Relaxed structures: Im-3m Ta(100) on P21/c HfO2(11-1)

4 cells of Ta(100) on 1 of HfO2(11-1), with [010] along [101]; the film is strained by +2.0% and −1.6% in the plane and −0.2% along its normal. The learned potential PET-MAD placed the film on the substrate, for up to three pairs of terminations. DFT then relaxed up to 6 Å on each side of the interface, with the rest of the substrate held and the rest of the film rigid, and the same atoms of each slab alone.

The interface (Hf24O48Ta28), relaxed in r2SCAN+rVV10:
100
Lattice="6.7011 0 0 3.2166 6.506 0 0 0 43.2" pbc="T T F"
O 4.355 2.137 6.998
O 1.394 1.304 7.444
O 6.086 4.485 7.543
O 5.948 0.157 7.948
Hf 6.097 2.254 7.893
O 3.078 4.288 8.106
Hf 4.458 5.872 8.167
Hf 2.988 2.244 8.429
Hf 7.857 5.16 8.454
O 3.2 0.106 8.952
O 7.709 3.191 9.156
O 4.912 2.403 9.488
O 4.22 6.134 10.129
O 8.156 5.437 10.511
O 2.738 2.02 10.729
Hf 6.169 6.36 11.053
O 5.993 4.32 11.208
Hf 7.93 3.392 11.292
Hf 4.686 2.76 11.481
O 6.627 1.845 11.595
Hf 9.644 6.339 11.758
O 3.189 4.167 12.057
O 4.452 0.744 12.266
O 4.879 6.458 12.636
O 7.72 3.814 13.306
O 4.93 3.023 13.676
O 9.41 6.116 13.885
Hf 2.956 3.932 14.194
O 2.761 1.908 14.335
Hf 4.698 1.02 14.454
Hf 1.467 0.35 14.626
O 6.621 5.967 14.745
Hf 6.426 3.943 14.886
O 6.673 1.759 15.195
O 4.452 4.853 15.404
O 8.363 4.062 15.774
O 4.503 1.417 16.444
O 1.714 0.626 16.814
O 6.194 3.72 17.023
Hf 6.441 1.535 17.333
O 9.462 6.017 17.473
Hf 4.698 5.129 17.593
Hf 8.168 4.459 17.764
O 3.404 3.57 17.884
Hf 3.209 1.546 18.024
O 6.673 5.868 18.334
O 1.235 2.456 18.542
O 5.147 1.665 18.913
O 4.503 5.526 19.582
O 8.407 4.736 19.963
O 2.968 1.321 20.159
Hf 6.43 5.647 20.493
Hf 1.468 2.735 20.73
O 6.232 3.627 20.667
Hf 4.937 2.044 20.897
O 6.872 1.171 20.994
Hf 3.22 5.664 21.172
O 3.443 3.458 21.462
O 4.703 0.046 21.703
O 5.178 5.868 22.11
O 7.995 3.033 22.753
O 5.096 2.255 23.053
O 2.983 5.364 23.247
Hf 3.164 3.205 23.587
Hf 5.109 0.28 23.906
Hf 4.976 6.126 24.171
Hf 6.556 3.164 24.292
O 6.95 5.222 24.266
O 3.173 1.22 24.393
O 7.091 1.157 24.382
O 4.672 4.133 24.685
O 2.066 3.637 25.326
Ta 6.731 0.915 26.475
Ta 3.81 1.187 26.505
Ta 3.653 4.55 26.535
Ta 7.339 4.785 26.491
Ta 5.457 2.933 28.039
Ta 2.046 2.818 28.127
Ta 5.321 6.151 28.087
Ta 8.653 6.101 28.333
Ta 3.722 1.296 29.778
Ta 7.13 1.288 29.773
Ta 3.744 4.464 29.784
Ta 7.04 4.478 29.784
Ta 2.062 2.884 31.438
Ta 5.412 2.884 31.438
Ta 5.345 6.137 31.438
Ta 8.696 6.137 31.438
Ta 3.768 1.255 33.11
Ta 7.119 1.255 33.11
Ta 3.701 4.508 33.11
Ta 7.052 4.508 33.11
Ta 2.057 2.881 34.775
Ta 5.408 2.881 34.775
Ta 5.341 6.134 34.775
Ta 8.691 6.134 34.775
Ta 3.764 1.257 36.211
Ta 7.115 1.257 36.211
Ta 3.697 4.51 36.211
Ta 7.048 4.51 36.211

The strained slab of Im-3m Ta(100) alone (Ta28), relaxed in r2SCAN+rVV10:
28
Lattice="6.7011 0 0 3.2166 6.506 0 0 0 23.04" pbc="T T F"
Ta 3.742 1.228 6.742
Ta 7.094 1.228 6.742
Ta 3.675 4.481 6.742
Ta 7.026 4.481 6.742
Ta 2.034 2.855 8.184
Ta 5.385 2.855 8.184
Ta 5.318 6.108 8.184
Ta 8.669 6.108 8.184
Ta 3.744 1.228 9.828
Ta 7.094 1.228 9.828
Ta 3.677 4.481 9.828
Ta 7.027 4.481 9.828
Ta 2.035 2.855 11.517
Ta 5.386 2.855 11.517
Ta 5.319 6.108 11.517
Ta 8.669 6.108 11.517
Ta 3.742 1.226 13.189
Ta 7.093 1.226 13.189
Ta 3.675 4.479 13.189
Ta 7.026 4.479 13.189
Ta 2.031 2.852 14.854
Ta 5.382 2.852 14.854
Ta 5.315 6.104 14.854
Ta 8.665 6.104 14.854
Ta 3.738 1.227 16.29
Ta 7.089 1.227 16.29
Ta 3.671 4.48 16.29
Ta 7.021 4.48 16.29
